Relaxed structures from a DFT study of these cases:
- tetrakis(dimethylamido)hafnium adsorbed on a full inhibitor layer of trimethoxy(propyl)silane (bound by Si(nPr)(OMe)3 → SiC5H13O2* + CH2O* + ½ H2; 2.0 per nm²) on bare Mo(110)
- the reaction Hf(NMe2)4 → C8H23HfN4* + H* (by C-H scission; Hf(NMe2)4 = tetrakis(dimethylamido)hafnium) at a full inhibitor layer of trimethoxy(propyl)silane (bound by Si(nPr)(OMe)3 → SiC5H13O2* + CH2O* + ½ H2; 2.0 per nm²) on bare Mo(110)
- the reaction Hf(NMe2)4 → Hf(NMe2)3* + NMe2* (Hf(NMe2)4 = tetrakis(dimethylamido)hafnium) at a full inhibitor layer of trimethoxy(propyl)silane (bound by Si(nPr)(OMe)3 → SiC5H13O2* + CH2O* + ½ H2; 2.0 per nm²) on bare Mo(110)
- the reaction [C5H13O2Si]* + Hf(NMe2)4 → NMe2* + [C5H13O2Si]Hf(NMe2)3* (Hf(NMe2)4 = tetrakis(dimethylamido)hafnium) at a full inhibitor layer of trimethoxy(propyl)silane (bound by Si(nPr)(OMe)3 → SiC5H13O2* + CH2O* + ½ H2; 2.0 per nm²) on bare Mo(110)
- tetrakis(dimethylamido)hafnium adsorbed on a full inhibitor layer of trimethoxy(propyl)silane (bound by Si(nPr)(OMe)3 → SiC5H13O2* + CH2O* + ½ H2; 2.0 per nm²), less one molecule per cell, on bare Mo(110)
- the reaction Hf(NMe2)4 → C8H23HfN4* + H* (by C-H scission; Hf(NMe2)4 = tetrakis(dimethylamido)hafnium) at a full inhibitor layer of trimethoxy(propyl)silane (bound by Si(nPr)(OMe)3 → SiC5H13O2* + CH2O* + ½ H2; 2.0 per nm²), less one molecule per cell, on bare Mo(110)

They can include metastable forms and reference structures, such as a clean host or a free molecule. Learned potentials proposed many of the starting structures, and made any amorphous part.

A slab (C26H69HfMo88N4O9Si3), relaxed in r2SCAN+rVV10 with the first 44 atoms held:
200
Lattice="12.9631 0 0 -6.1003 11.8623 0 0 0 30" pbc="T T F"
Mo 6.482 0 6
Mo 9.15 0.539 6
Mo 11.819 1.078 6
Mo 1.525 1.618 6
Mo 4.194 2.157 6
Mo 6.863 2.696 6
Mo 9.532 3.235 6
Mo -0.762 3.774 6
Mo 1.906 4.314 6
Mo 4.575 4.853 6
Mo 7.244 5.392 6
Mo -3.05 5.931 6
Mo -0.381 6.47 6
Mo 2.288 7.01 6
Mo 4.957 7.549 6
Mo 7.625 8.088 6
Mo -2.669 8.627 6
Mo 0 9.166 6
Mo 2.669 9.706 6
Mo 5.338 10.245 6
Mo -4.957 10.784 6
Mo -2.288 11.323 6
Mo 0 0 8.223
Mo 2.669 0.539 8.223
Mo 5.338 1.078 8.223
Mo 8.007 1.618 8.223
Mo 10.676 2.157 8.223
Mo 0.381 2.696 8.223
Mo 3.05 3.235 8.223
Mo 5.719 3.774 8.223
Mo 8.388 4.314 8.223
Mo -1.906 4.853 8.223
Mo 0.763 5.392 8.223
Mo 3.431 5.931 8.223
Mo 6.1 6.47 8.223
Mo 8.769 7.01 8.223
Mo -1.525 7.549 8.223
Mo 1.144 8.088 8.223
Mo 3.813 8.627 8.223
Mo 6.482 9.166 8.223
Mo -3.813 9.706 8.223
Mo -1.144 10.245 8.223
Mo 1.525 10.784 8.223
Mo 4.194 11.323 8.223
Mo 11.824 1.065 10.415
Mo 4.183 2.155 10.424
Mo -0.381 6.49 10.379
Mo 2.301 7.01 10.448
Mo -2.67 8.629 10.442
Mo 2.689 9.7 10.449
Mo -4.96 10.811 10.434
Mo -2.296 11.326 10.44
Mo 6.51 0.003 10.458
Mo 9.15 0.538 10.486
Mo 1.512 1.606 10.483
Mo 6.868 2.691 10.491
Mo 9.515 3.228 10.469
Mo -0.758 3.765 10.451
Mo 1.932 4.324 10.454
Mo 4.589 4.847 10.497
Mo 7.213 5.39 10.455
Mo 9.896 5.932 10.467
Mo 4.933 7.524 10.49
Mo 7.608 8.07 10.462
Mo 0.011 9.195 10.457
Mo 5.345 10.254 10.453
Mo 5.239 1.072 12.493
Mo 0.732 5.469 12.509
Mo 6.508 9.175 12.524
Mo -3.796 9.716 12.509
Mo 10.684 2.125 12.619
Mo 0.373 2.777 12.61
Mo 3.031 3.228 12.619
Mo 8.416 4.313 12.645
Mo -1.866 4.887 12.599
Mo -1.501 7.568 12.585
Mo 1.109 8.091 12.564
Mo 3.837 8.656 12.616
Mo 4.233 11.37 12.577
Mo 0.023 0.05 12.688
Mo 2.621 0.533 12.725
Mo 5.775 3.756 12.722
Mo 6.12 6.439 12.701
Mo 8.792 6.963 12.652
Mo -1.175 10.174 12.681
Mo 1.495 10.796 12.672
Mo 8.071 1.616 12.817
Mo 3.466 5.926 12.794
O -2.768 7.56 14.232
C 1.316 4.248 14.275
O 2.733 4.366 14.339
C -2.511 8.965 14.326
C 1.169 9.466 14.431
O 0.241 10.5 14.365
N 1.252 0.154 14.525
H 0.879 5.281 14.514
Si 9.962 3.564 14.584
H 0.686 8.454 14.6
H -3.494 9.456 14.555
Si 5.883 1.619 14.813
O -1.71 4.786 14.803
O 4.122 8.741 14.827
H 7.498 9.992 14.802
O 6.041 6.903 14.934
Si 4.328 7.035 14.919
O 7.582 1.374 15.041
O 5.804 3.309 14.989
H 2.019 2.048 15.081
H 0.91 3.643 15.091
H -1.883 9.198 15.194
H 1.919 9.63 15.204
H 4.768 10.636 15.258
C -5.178 10.877 15.387
C 1.383 1.262 15.482
H 9.101 0.117 15.567
H -0.878 6.489 15.583
H 0.402 1.679 15.756
H 7.803 6.279 15.765
H 7.545 8.034 15.805
C 4.551 9.696 15.781
C 8.125 0.418 15.95
H 4.212 4.208 15.922
C -1.533 5.672 15.896
C 7.056 7.062 15.919
H -4.334 10.604 16.043
H 6.943 11.141 16.036
H 1.373 11.413 16.025
C 5.262 3.991 16.112
H -1.112 11.639 16.056
H 3.988 1.181 16.223
H -2.482 6.102 16.226
C 5.026 0.841 16.312
H 5.821 4.913 16.25
H 5.463 9.364 16.285
H 1.852 0.901 16.407
C 9.83 3.077 16.418
H 1.655 6.407 16.363
H 9.795 1.991 16.456
H 2.033 8.104 16.481
H 3.77 9.86 16.531
H -1.061 5.131 16.725
C 3.744 6.804 16.719
H 7.742 3.368 16.808
H 8.239 0.869 16.937
H 10.798 3.348 16.856
H 6.628 6.981 16.923
C 2.262 7.13 16.919
H 5.359 3.384 17.013
H 11.391 0.073 17.124
H 3.947 5.809 17.114
C 8.696 3.671 17.247
H 8.719 4.764 17.181
H 2.723 2.767 17.293
H 1.737 4.234 17.258
H 4.344 7.495 17.331
C 5.536 1.018 17.761
H 6.468 1.59 17.794
C 2.148 3.461 17.917
H 0.407 10.948 17.968
H 6.82 9.974 18.056
C 11.252 0.291 18.195
H 11.046 1.366 18.266
H 4.814 1.616 18.329
C 1.844 7.144 18.385
H 0.778 7.362 18.494
H -1.273 10.965 18.491
C -0.35 11.551 18.477
H 4.236 11.633 18.525
O 1.129 2.802 18.604
H 2.846 3.943 18.614
C 8.764 3.261 18.714
H 8.701 2.175 18.828
H 2.04 6.182 18.863
H 2.4 7.906 18.938
C 6.549 10.379 19.045
N 6.295 11.797 19.006
H 9.714 3.574 19.158
H 2.726 0.306 19.254
H 7.954 3.704 19.3
H 5.665 9.82 19.389
H -0.024 11.696 19.51
H 7.371 10.159 19.729
Hf 0.338 1.551 19.86
C 2.887 0.233 20.339
H 3.827 0.76 20.56
H -3.06 11.031 20.569
H -0.063 4.355 20.892
N -1.033 2.493 21.024
H -1.825 4.458 21.027
N 1.764 0.791 21.068
H 10.689 0.825 21.307
H 9.834 2.378 21.296
C -0.939 3.899 21.363
C 10.76 1.873 21.609
H -0.854 4.049 22.449
C 1.944 0.728 22.498
H 10.793 1.906 22.708
H 2.845 1.272 22.818
H -4.047 11.552 22.845
H 1.084 1.167 23.006

A slab (C20H54HfMo88N4O6Si2), relaxed in r2SCAN+rVV10 with the first 44 atoms held:
175
Lattice="12.9631 0 0 -6.1003 11.8623 0 0 0 27.5" pbc="T T F"
Mo 6.482 0 6
Mo 9.15 0.539 6
Mo 11.819 1.078 6
Mo 1.525 1.618 6
Mo 4.194 2.157 6
Mo 6.863 2.696 6
Mo 9.532 3.235 6
Mo -0.762 3.774 6
Mo 1.906 4.314 6
Mo 4.575 4.853 6
Mo 7.244 5.392 6
Mo -3.05 5.931 6
Mo -0.381 6.47 6
Mo 2.288 7.01 6
Mo 4.957 7.549 6
Mo 7.625 8.088 6
Mo -2.669 8.627 6
Mo 0 9.166 6
Mo 2.669 9.706 6
Mo 5.338 10.245 6
Mo -4.957 10.784 6
Mo -2.288 11.323 6
Mo 0 0 8.223
Mo 2.669 0.539 8.223
Mo 5.338 1.078 8.223
Mo 8.007 1.618 8.223
Mo 10.676 2.157 8.223
Mo 0.381 2.696 8.223
Mo 3.05 3.235 8.223
Mo 5.719 3.774 8.223
Mo 8.388 4.314 8.223
Mo -1.906 4.853 8.223
Mo 0.763 5.392 8.223
Mo 3.431 5.931 8.223
Mo 6.1 6.47 8.223
Mo 8.769 7.01 8.223
Mo -1.525 7.549 8.223
Mo 1.144 8.088 8.223
Mo 3.813 8.627 8.223
Mo 6.482 9.166 8.223
Mo -3.813 9.706 8.223
Mo -1.144 10.245 8.223
Mo 1.525 10.784 8.223
Mo 4.194 11.323 8.223
Mo 4.193 2.169 10.412
Mo 7.206 5.401 10.432
Mo 9.9 5.927 10.449
Mo -0.391 6.485 10.408
Mo -2.662 8.64 10.448
Mo -2.304 11.317 10.445
Mo 0.414 11.853 10.44
Mo 9.156 0.544 10.5
Mo 11.821 1.075 10.459
Mo 1.519 1.615 10.454
Mo 6.879 2.7 10.473
Mo 9.541 3.218 10.486
Mo -0.765 3.759 10.463
Mo 1.903 4.316 10.452
Mo 4.568 4.847 10.474
Mo 2.308 7.016 10.473
Mo 4.943 7.548 10.473
Mo 7.633 8.097 10.456
Mo 0.011 9.188 10.461
Mo 2.688 9.69 10.476
Mo 5.324 10.232 10.476
Mo -4.959 10.787 10.457
Mo 5.28 1.104 12.476
Mo -1.534 7.596 12.543
Mo 0.056 0.011 12.576
Mo 2.664 0.529 12.619
Mo 0.422 2.712 12.636
Mo 3.038 3.207 12.589
Mo 8.4 4.314 12.614
Mo -1.88 4.932 12.635
Mo 0.714 5.422 12.552
Mo 6.104 6.434 12.561
Mo 8.771 7.017 12.583
Mo 1.116 8.08 12.59
Mo 6.533 9.162 12.567
Mo -3.787 9.71 12.612
Mo 4.227 11.326 12.593
Mo 10.69 2.177 12.697
Mo 5.763 3.81 12.703
Mo 3.466 5.924 12.667
Mo -1.167 10.207 12.669
Mo 1.502 10.811 12.667
Mo 7.984 1.609 12.755
Mo 3.854 8.575 12.759
C 1.453 4.13 14.297
O 2.855 4.429 14.252
C 1.164 9.473 14.433
O 0.22 10.495 14.368
H 0.915 5.096 14.582
H 0.678 8.453 14.585
Si 5.829 1.781 14.777
Si 9.601 4.061 14.805
O 10.401 2.517 14.933
O 5.675 3.482 14.926
O -1.87 4.968 14.899
H 5.36 10.817 14.874
H 3.554 10.93 14.897
O 7.522 1.593 15.03
H 6.47 8.877 14.986
H 1.228 3.453 15.132
H 5.617 7.303 15.131
N 4.314 8.968 15.123
H 3.216 0.379 15.286
H -2.213 6.984 15.31
H 1.866 9.633 15.255
C 4.432 10.42 15.33
C 5.611 8.348 15.446
H -0.567 6.382 15.585
H 11.879 1.305 15.674
C -1.625 6.129 15.678
H 4.963 5.21 15.767
C 11.364 2.228 15.948
H 7.286 5.75 15.908
H 9.158 0.89 16.018
H 3.035 1.962 16.005
H -0.865 3.036 16.018
H 2.047 6.675 15.965
C 8.076 0.859 16.113
C 5.157 4.176 16.052
H 1.629 11.685 16.101
C 3.462 0.967 16.184
C 4.985 1.048 16.304
H 8.775 6.553 16.279
H 5.383 0.033 16.418
H 4.22 3.725 16.377
H 4.48 10.748 16.399
C 8.831 4.39 16.508
H 2.587 5.1 16.492
H 5.871 8.365 16.535
C 8.12 5.742 16.615
H 8.114 3.586 16.708
H -1.868 5.939 16.728
H 10.862 2.109 16.914
H 5.883 4.144 16.868
C 2.284 6.083 16.863
H 0.623 8.149 16.996
H 7.788 1.324 17.06
H 1.705 0.269 17.25
H 5.268 1.605 17.208
Hf 3.675 8.65 17.219
H -0.058 9.765 17.155
H 9.612 4.308 17.278
C 2.789 0.323 17.388
H 1.362 5.965 17.452
H 6.573 10.204 17.531
H -2.941 11.167 17.535
N 3.346 6.709 17.632
C 0.615 9.036 17.63
N 1.949 9.58 17.804
C 7.634 6.052 18.027
H 7.064 6.986 18.066
H 2.986 0.886 18.305
H 4.095 4.902 18.424
H 6.99 5.256 18.41
H 1.152 11.441 18.403
H 0.17 8.751 18.596
N 4.987 9.326 18.605
C 6.25 10.031 18.559
H 8.477 6.147 18.718
C 1.907 10.708 18.716
C 3.759 5.894 18.753
H 2.873 11.216 18.762
H 7.046 9.468 19.067
H 6.177 11.01 19.055
H 4.586 6.364 19.287
H 2.933 5.735 19.464
H 1.639 10.394 19.737
H 3.581 8.603 20.004
C 4.553 9.109 19.976
H 5.269 8.486 20.53
H 4.445 10.059 20.519

A slab (C20H54HfMo88N4O6Si2), relaxed in r2SCAN+rVV10 with the first 44 atoms held:
175
Lattice="12.9631 0 0 -6.1003 11.8623 0 0 0 27.5" pbc="T T F"
Mo 6.482 0 6
Mo 9.15 0.539 6
Mo 11.819 1.078 6
Mo 1.525 1.618 6
Mo 4.194 2.157 6
Mo 6.863 2.696 6
Mo 9.532 3.235 6
Mo -0.762 3.774 6
Mo 1.906 4.314 6
Mo 4.575 4.853 6
Mo 7.244 5.392 6
Mo -3.05 5.931 6
Mo -0.381 6.47 6
Mo 2.288 7.01 6
Mo 4.957 7.549 6
Mo 7.625 8.088 6
Mo -2.669 8.627 6
Mo 0 9.166 6
Mo 2.669 9.706 6
Mo 5.338 10.245 6
Mo -4.957 10.784 6
Mo -2.288 11.323 6
Mo 0 0 8.223
Mo 2.669 0.539 8.223
Mo 5.338 1.078 8.223
Mo 8.007 1.618 8.223
Mo 10.676 2.157 8.223
Mo 0.381 2.696 8.223
Mo 3.05 3.235 8.223
Mo 5.719 3.774 8.223
Mo 8.388 4.314 8.223
Mo -1.906 4.853 8.223
Mo 0.763 5.392 8.223
Mo 3.431 5.931 8.223
Mo 6.1 6.47 8.223
Mo 8.769 7.01 8.223
Mo -1.525 7.549 8.223
Mo 1.144 8.088 8.223
Mo 3.813 8.627 8.223
Mo 6.482 9.166 8.223
Mo -3.813 9.706 8.223
Mo -1.144 10.245 8.223
Mo 1.525 10.784 8.223
Mo 4.194 11.323 8.223
Mo 4.193 2.169 10.415
Mo 7.207 5.4 10.432
Mo 9.9 5.927 10.448
Mo -0.39 6.485 10.407
Mo -2.662 8.641 10.448
Mo -2.304 11.317 10.446
Mo 0.412 11.854 10.442
Mo 9.157 0.543 10.5
Mo 11.821 1.076 10.461
Mo 1.518 1.615 10.453
Mo 6.88 2.699 10.473
Mo 9.541 3.217 10.487
Mo -0.764 3.759 10.463
Mo 1.903 4.315 10.451
Mo 4.569 4.848 10.472
Mo 2.309 7.016 10.473
Mo 4.943 7.549 10.471
Mo 7.633 8.096 10.456
Mo 0.011 9.188 10.461
Mo 2.687 9.691 10.477
Mo 5.325 10.232 10.476
Mo -4.959 10.786 10.457
Mo 5.28 1.105 12.478
Mo -1.533 7.597 12.542
Mo 0.055 0.013 12.576
Mo 2.662 0.528 12.619
Mo 0.423 2.713 12.636
Mo 3.039 3.207 12.586
Mo 8.403 4.315 12.614
Mo -1.878 4.934 12.635
Mo 0.715 5.422 12.552
Mo 6.104 6.431 12.56
Mo 8.772 7.016 12.582
Mo 1.116 8.081 12.592
Mo 6.532 9.161 12.569
Mo -3.788 9.711 12.61
Mo 4.229 11.325 12.597
Mo 10.691 2.178 12.699
Mo 5.766 3.81 12.701
Mo 3.469 5.926 12.666
Mo -1.169 10.208 12.667
Mo 1.497 10.813 12.669
Mo 7.986 1.607 12.753
Mo 3.851 8.577 12.755
C 1.459 4.133 14.296
O 2.861 4.428 14.251
C 1.152 9.472 14.436
O 0.216 10.5 14.368
H 0.924 5.1 14.58
H 0.658 8.456 14.586
Si 5.842 1.795 14.775
Si 9.606 4.066 14.805
H 5.297 10.867 14.798
O 10.403 2.521 14.938
O 5.691 3.497 14.924
O -1.865 4.973 14.897
H 6.471 8.96 14.949
H 3.491 10.932 14.921
O 7.531 1.601 15.037
H 1.232 3.455 15.131
H 5.659 7.361 15.109
N 4.314 8.993 15.11
H 3.218 0.406 15.26
H -2.191 6.993 15.304
H 1.853 9.627 15.261
C 4.401 10.448 15.306
C 5.63 8.407 15.418
H -0.552 6.375 15.588
H 11.877 1.309 15.687
C -1.613 6.133 15.677
H 4.977 5.228 15.757
H 7.295 5.763 15.891
H 3.042 1.993 15.972
C 11.369 2.238 15.953
H -0.856 3.042 16.012
C 5.166 4.193 16.045
H 2.066 6.722 15.964
C 8.072 0.873 16.129
H 9.155 0.911 16.054
H 1.633 11.696 16.114
C 3.459 0.995 16.159
C 4.98 1.062 16.292
H 8.785 6.566 16.26
H 5.371 0.044 16.404
H 4.225 3.745 16.363
H 4.509 10.781 16.369
C 8.834 4.404 16.505
H 2.602 5.139 16.467
H 5.904 8.438 16.503
C 8.127 5.759 16.601
H 8.116 3.603 16.71
H -1.863 5.947 16.726
H 10.87 2.131 16.922
H 5.886 4.16 16.866
C 2.306 6.118 16.853
H 0.637 8.182 17.011
H 7.764 1.337 17.07
H 1.682 0.329 17.211
H 5.26 1.612 17.203
Hf 3.704 8.669 17.213
H -0.031 9.801 17.194
H 9.613 4.326 17.277
C 2.766 0.361 17.357
H 1.387 5.998 17.448
H 6.589 10.264 17.503
H -2.986 11.197 17.504
N 3.376 6.728 17.624
C 0.643 9.063 17.654
N 1.983 9.599 17.813
C 7.638 6.081 18.009
H 7.069 7.015 18.038
H 2.969 0.917 18.277
H 4.111 4.91 18.402
H 6.991 5.288 18.397
H 1.198 11.459 18.431
C 6.283 10.07 18.533
H 0.209 8.774 18.623
N 5.027 9.351 18.585
C 3.785 5.903 18.738
H 8.479 6.18 18.701
C 1.957 10.725 18.73
H 2.924 11.232 18.761
H 7.092 9.506 19.019
H 6.208 11.04 19.046
H 4.618 6.362 19.273
H 2.96 5.747 19.451
H 1.705 10.408 19.754
H 3.641 8.605 19.99
C 4.609 9.118 19.958
H 5.334 8.494 20.499
H 4.5 10.062 20.511

A slab (C20H54HfMo88N4O6Si2), relaxed in r2SCAN+rVV10 with the first 44 atoms held:
175
Lattice="12.9631 0 0 -6.1003 11.8623 0 0 0 27.5" pbc="T T F"
Mo 6.482 0 6
Mo 9.15 0.539 6
Mo 11.819 1.078 6
Mo 1.525 1.618 6
Mo 4.194 2.157 6
Mo 6.863 2.696 6
Mo 9.532 3.235 6
Mo -0.762 3.774 6
Mo 1.906 4.314 6
Mo 4.575 4.853 6
Mo 7.244 5.392 6
Mo -3.05 5.931 6
Mo -0.381 6.47 6
Mo 2.288 7.01 6
Mo 4.957 7.549 6
Mo 7.625 8.088 6
Mo -2.669 8.627 6
Mo 0 9.166 6
Mo 2.669 9.706 6
Mo 5.338 10.245 6
Mo -4.957 10.784 6
Mo -2.288 11.323 6
Mo 0 0 8.223
Mo 2.669 0.539 8.223
Mo 5.338 1.078 8.223
Mo 8.007 1.618 8.223
Mo 10.676 2.157 8.223
Mo 0.381 2.696 8.223
Mo 3.05 3.235 8.223
Mo 5.719 3.774 8.223
Mo 8.388 4.314 8.223
Mo -1.906 4.853 8.223
Mo 0.763 5.392 8.223
Mo 3.431 5.931 8.223
Mo 6.1 6.47 8.223
Mo 8.769 7.01 8.223
Mo -1.525 7.549 8.223
Mo 1.144 8.088 8.223
Mo 3.813 8.627 8.223
Mo 6.482 9.166 8.223
Mo -3.813 9.706 8.223
Mo -1.144 10.245 8.223
Mo 1.525 10.784 8.223
Mo 4.194 11.323 8.223
Mo 4.19 2.173 10.416
Mo 7.207 5.398 10.431
Mo 9.902 5.924 10.445
Mo -0.393 6.485 10.403
Mo -2.66 8.64 10.444
Mo -2.3 11.318 10.445
Mo 0.414 11.856 10.44
Mo 9.15 0.552 10.486
Mo 11.813 1.071 10.47
Mo 1.52 1.618 10.452
Mo 6.874 2.705 10.469
Mo 9.541 3.213 10.486
Mo -0.763 3.752 10.471
Mo 1.902 4.321 10.451
Mo 4.566 4.85 10.474
Mo 2.312 7.025 10.474
Mo 4.944 7.553 10.465
Mo 7.634 8.094 10.453
Mo 0.011 9.188 10.457
Mo 2.691 9.71 10.469
Mo 5.32 10.23 10.483
Mo -4.961 10.788 10.458
Mo 5.292 1.116 12.48
Mo -1.545 7.59 12.534
Mo 0.089 0.009 12.593
Mo 2.694 0.56 12.611
Mo 0.429 2.71 12.635
Mo 3.04 3.22 12.597
Mo 8.414 4.301 12.609
Mo -1.875 4.93 12.636
Mo 0.719 5.422 12.55
Mo 6.111 6.436 12.552
Mo 8.774 7.002 12.576
Mo 1.099 8.075 12.577
Mo 6.532 9.123 12.582
Mo -3.775 9.724 12.63
Mo 7.994 1.601 12.746
Mo 10.685 2.119 12.695
Mo 5.773 3.805 12.703
Mo 3.479 5.923 12.655
Mo -1.17 10.223 12.66
Mo 1.484 10.813 12.659
Mo 4.24 11.262 12.674
Mo 3.875 8.601 12.803
H 7.58 10.28 13.715
C 1.488 4.152 14.301
O 2.89 4.443 14.264
C 1.105 9.438 14.41
O 0.197 10.489 14.365
H 0.952 5.125 14.571
H 0.59 8.429 14.554
Si 5.873 1.796 14.778
Si 9.629 4.044 14.8
C 4.219 10.219 14.78
O 10.412 2.5 14.93
O 5.716 3.493 14.945
O -1.844 4.951 14.897
H 6.345 8.734 14.886
O 7.567 1.602 15.017
N 4.186 8.735 14.973
H 1.25 3.485 15.141
H 5.162 10.655 15.134
H 3.266 0.402 15.24
H 5.562 7.148 15.178
H 1.796 9.571 15.247
H -2.125 6.977 15.307
H 3.367 10.696 15.286
C 5.5 8.219 15.381
H -0.509 6.314 15.622
H 11.764 1.199 15.749
C -1.578 6.101 15.686
H 4.968 5.2 15.798
H 7.306 5.755 15.845
H 9.203 0.787 15.92
H -0.788 2.92 15.947
H 3.075 1.955 16.022
C 11.359 2.192 15.953
H 2.066 6.771 15.985
C 8.13 0.845 16.081
C 5.181 4.168 16.076
H 1.6 11.703 16.113
C 3.505 0.956 16.161
H 8.809 6.555 16.157
C 5.027 1.034 16.288
H 5.425 0.018 16.378
H 4.25 3.7 16.397
C 8.841 4.403 16.485
H 2.737 5.26 16.545
C 8.149 5.769 16.541
H 5.723 8.36 16.466
H 8.112 3.614 16.696
H -1.853 5.918 16.729
H 10.867 2.204 16.932
H 5.906 4.145 16.893
C 2.369 6.229 16.894
H 0.532 8.17 16.928
H 7.936 1.348 17.033
H 6.375 10.542 17.018
Hf 3.552 8.894 17.062
H -0.256 9.735 17.113
H 1.748 0.213 17.193
H 5.311 1.571 17.205
C 2.831 0.26 17.336
H 9.61 4.333 17.268
H -2.9 11.099 17.439
H 1.47 6.058 17.506
N 3.395 6.961 17.618
C 0.474 9.05 17.57
N 1.771 9.68 17.728
C 7.689 6.153 17.943
H 7.146 7.103 17.944
C 6.152 10.449 18.084
H 3.027 0.783 18.276
N 4.895 9.764 18.298
H 4.322 5.252 18.439
H 7.029 5.392 18.368
H 0.872 11.484 18.365
H 0.065 8.727 18.54
H 6.129 11.464 18.507
H 8.543 6.256 18.619
H 6.992 9.918 18.555
C 3.903 6.221 18.747
C 1.666 10.785 18.662
H 2.602 11.345 18.717
H 4.695 6.779 19.249
H 3.113 6.009 19.485
C 4.588 9.64 19.713
H 1.418 10.436 19.678
H 3.638 9.114 19.86
H 5.367 9.074 20.243
H 4.5 10.622 20.198

A slab (C20H54HfMo88N4O6Si2), relaxed in r2SCAN+rVV10 with the first 44 atoms held:
175
Lattice="12.9631 0 0 -6.1003 11.8623 0 0 0 27.5" pbc="T T F"
Mo 6.482 0 6
Mo 9.15 0.539 6
Mo 11.819 1.078 6
Mo 1.525 1.618 6
Mo 4.194 2.157 6
Mo 6.863 2.696 6
Mo 9.532 3.235 6
Mo -0.762 3.774 6
Mo 1.906 4.314 6
Mo 4.575 4.853 6
Mo 7.244 5.392 6
Mo -3.05 5.931 6
Mo -0.381 6.47 6
Mo 2.288 7.01 6
Mo 4.957 7.549 6
Mo 7.625 8.088 6
Mo -2.669 8.627 6
Mo 0 9.166 6
Mo 2.669 9.706 6
Mo 5.338 10.245 6
Mo -4.957 10.784 6
Mo -2.288 11.323 6
Mo 0 0 8.223
Mo 2.669 0.539 8.223
Mo 5.338 1.078 8.223
Mo 8.007 1.618 8.223
Mo 10.676 2.157 8.223
Mo 0.381 2.696 8.223
Mo 3.05 3.235 8.223
Mo 5.719 3.774 8.223
Mo 8.388 4.314 8.223
Mo -1.906 4.853 8.223
Mo 0.763 5.392 8.223
Mo 3.431 5.931 8.223
Mo 6.1 6.47 8.223
Mo 8.769 7.01 8.223
Mo -1.525 7.549 8.223
Mo 1.144 8.088 8.223
Mo 3.813 8.627 8.223
Mo 6.482 9.166 8.223
Mo -3.813 9.706 8.223
Mo -1.144 10.245 8.223
Mo 1.525 10.784 8.223
Mo 4.194 11.323 8.223
Mo 1.519 1.625 10.443
Mo 4.198 2.17 10.411
Mo 1.904 4.313 10.442
Mo 7.21 5.4 10.436
Mo -0.403 6.495 10.427
Mo 2.324 7.009 10.445
Mo -0.003 9.176 10.447
Mo -2.31 11.328 10.427
Mo 0.418 11.841 10.448
Mo 9.162 0.55 10.474
Mo 11.82 1.077 10.462
Mo 6.877 2.704 10.476
Mo 9.543 3.224 10.487
Mo -0.768 3.765 10.469
Mo 4.575 4.841 10.472
Mo 9.906 5.936 10.468
Mo 4.951 7.559 10.465
Mo 7.638 8.094 10.463
Mo -2.669 8.632 10.461
Mo 2.675 9.698 10.483
Mo 5.324 10.23 10.478
Mo -4.963 10.781 10.463
Mo 5.29 1.104 12.506
Mo 0.09 0.047 12.591
Mo 2.698 0.559 12.591
Mo 0.439 2.72 12.628
Mo 3.048 3.209 12.599
Mo 8.439 4.303 12.64
Mo 0.724 5.42 12.551
Mo 3.473 5.898 12.625
Mo 6.107 6.445 12.56
Mo 8.758 7.033 12.594
Mo -1.518 7.644 12.62
Mo 1.137 8.029 12.57
Mo -3.825 9.73 12.628
Mo -1.183 10.282 12.645
Mo 1.497 10.803 12.623
Mo 4.224 11.263 12.616
Mo 8.009 1.56 12.71
Mo 10.704 2.111 12.674
Mo 5.796 3.791 12.693
Mo -1.874 4.945 12.652
Mo 6.463 9.173 12.661
Mo 3.807 8.588 12.773
H 7.568 10.329 13.726
C 1.475 4.133 14.308
O 2.88 4.437 14.27
C -0.133 8.794 14.314
O 0.134 10.193 14.283
C 4.802 9.615 14.499
H 0.929 5.098 14.585
H 0.845 8.247 14.588
Si 5.965 1.799 14.771
Si 9.686 3.897 14.824
H 4.491 10.638 14.815
O 10.533 2.381 14.889
O 5.848 3.493 14.93
O -1.833 4.863 14.95
H 5.847 9.491 14.854
O 7.672 1.57 14.97
H 5.671 7.333 14.979
N 3.926 8.562 15.039
H 1.251 3.462 15.147
H -0.808 8.555 15.137
H 4.141 6.46 15.232
H 3.199 1.122 15.367
H 12.155 1.241 15.405
H -2.446 6.808 15.383
C 4.684 7.375 15.47
H 9.267 0.466 15.585
H -0.718 6.43 15.615
C -1.734 6.044 15.73
C 11.546 2.038 15.839
C 8.238 0.648 15.896
H 1.586 11.567 15.905
H -0.785 2.904 16.048
H 4.439 4.525 16.006
C 5.495 4.273 16.063
H 6.109 5.176 16.061
H -0.785 11.854 16.238
C 5.14 1.071 16.304
H 2.594 5.518 16.301
C 3.633 1.336 16.356
H 3.443 2.401 16.531
H 7.902 3.644 16.462
C 8.867 4.151 16.513
H 8.626 5.223 16.532
H 4.923 7.369 16.563
H 11.081 1.692 16.765
H -1.921 5.824 16.785
H 8.23 1.091 16.895
H 5.69 3.713 16.982
H 4.515 11.099 16.971
H 0.139 8.296 17.129
Hf 3.048 8.653 17.057
H -0.542 9.929 17.094
H 5.622 1.412 17.231
H -3.083 11.294 17.178
C 2.303 5.569 17.349
C 2.909 0.497 17.402
H 1.839 0.725 17.422
H 1.251 5.247 17.413
H 6.132 10.619 17.496
C 0.144 9.265 17.636
N 1.492 9.802 17.708
C 9.57 3.759 17.818
H 10.624 4.054 17.809
C 5.079 10.671 17.809
H 9.571 2.669 17.918
H 2.9 4.83 17.905
N 2.465 6.903 17.882
N 4.551 9.373 18.18
H 3.312 0.672 18.404
H 0.837 11.703 18.371
H -0.269 9.11 18.645
C 1.544 10.907 18.642
H 5.01 11.388 18.641
H 2.544 11.341 18.683
C 8.884 4.369 19.036
H 8.911 5.461 18.987
H 7.833 4.07 19.077
H 6.3 8.694 19.143
C 1.971 6.982 19.247
H 0.912 6.694 19.308
C 5.223 8.811 19.33
H 4.812 7.829 19.568
H 2.065 7.997 19.644
H 1.277 10.577 19.66
H 2.534 6.31 19.91
H 9.36 4.062 19.971
H 5.113 9.454 20.215
